Relaxed surfaces of SLi2 (P63/mmc)

Miller indices refer to the conventional cell with roughly a = 3.9 Å, c = 7.1 Å. A slab's termination, or an adsorbate's site, needn't be the most stable one. Unless it was free, the lattice is the bulk crystal's, which may come from another functional.

A (11-26) slab (44 Li and 22 S atoms), relaxed in r2SCAN+D4:
66
Lattice="6.7489 0 0 0 13.649 0 0 0 24.2267" pbc="T T F"
Li 3.369 0.692 6.673
Li 0.005 7.517 6.673
S 1.377 1.436 7.491
Li 3.283 6.24 7.509
S 1.997 8.26 7.491
Li 0.091 13.065 7.509
S 5.565 6.135 8.054
S 4.558 12.96 8.054
Li 0.171 3.734 8.22
Li 3.204 10.558 8.22
Li 0.945 6.598 8.888
Li 2.429 13.423 8.888
Li 2.985 2.518 9.104
Li 0.389 9.343 9.104
S 2.205 4.712 9.171
S 1.17 11.537 9.171
Li 0.388 1.2 9.652
Li 4.48 4.855 9.688
Li 2.986 8.025 9.652
Li 5.643 11.679 9.688
S 5.533 2.815 10.141
S 4.59 9.64 10.141
Li 4.557 0.473 10.166
Li 5.567 7.297 10.166
Li 1.068 3.373 10.944
Li 2.306 10.197 10.944
S 2.325 1.212 11.125
S 1.05 8.037 11.125
Li 2.222 5.709 11.227
Li 1.152 12.533 11.227
Li 4.596 1.717 12.122
Li 5.527 4.191 12.105
S 4.403 6.366 12.113
Li 5.527 8.541 12.122
Li 4.596 11.016 12.105
S 5.72 13.191 12.113
Li 1.152 0.199 13
Li 2.222 7.024 13
S 1.05 4.696 13.102
S 2.325 11.521 13.102
Li 2.306 2.535 13.282
Li 1.068 9.36 13.282
S 4.59 3.093 14.086
Li 5.567 5.435 14.06
S 5.533 9.917 14.086
Li 4.557 12.26 14.06
Li 5.643 1.053 14.538
Li 4.48 7.878 14.538
Li 2.986 4.708 14.574
Li 0.388 11.532 14.574
S 1.17 1.196 15.055
Li 0.389 3.39 15.123
S 2.205 8.02 15.055
Li 2.985 10.215 15.123
Li 0.945 6.134 15.338
Li 2.429 12.959 15.338
Li 3.204 2.174 16.006
Li 0.171 8.999 16.006
S 5.565 6.597 16.173
S 4.558 13.422 16.173
S 1.997 4.472 16.736
Li 3.283 6.492 16.717
S 1.377 11.297 16.736
Li 0.091 13.317 16.717
Li 0.005 5.216 17.553
Li 3.369 12.04 17.553
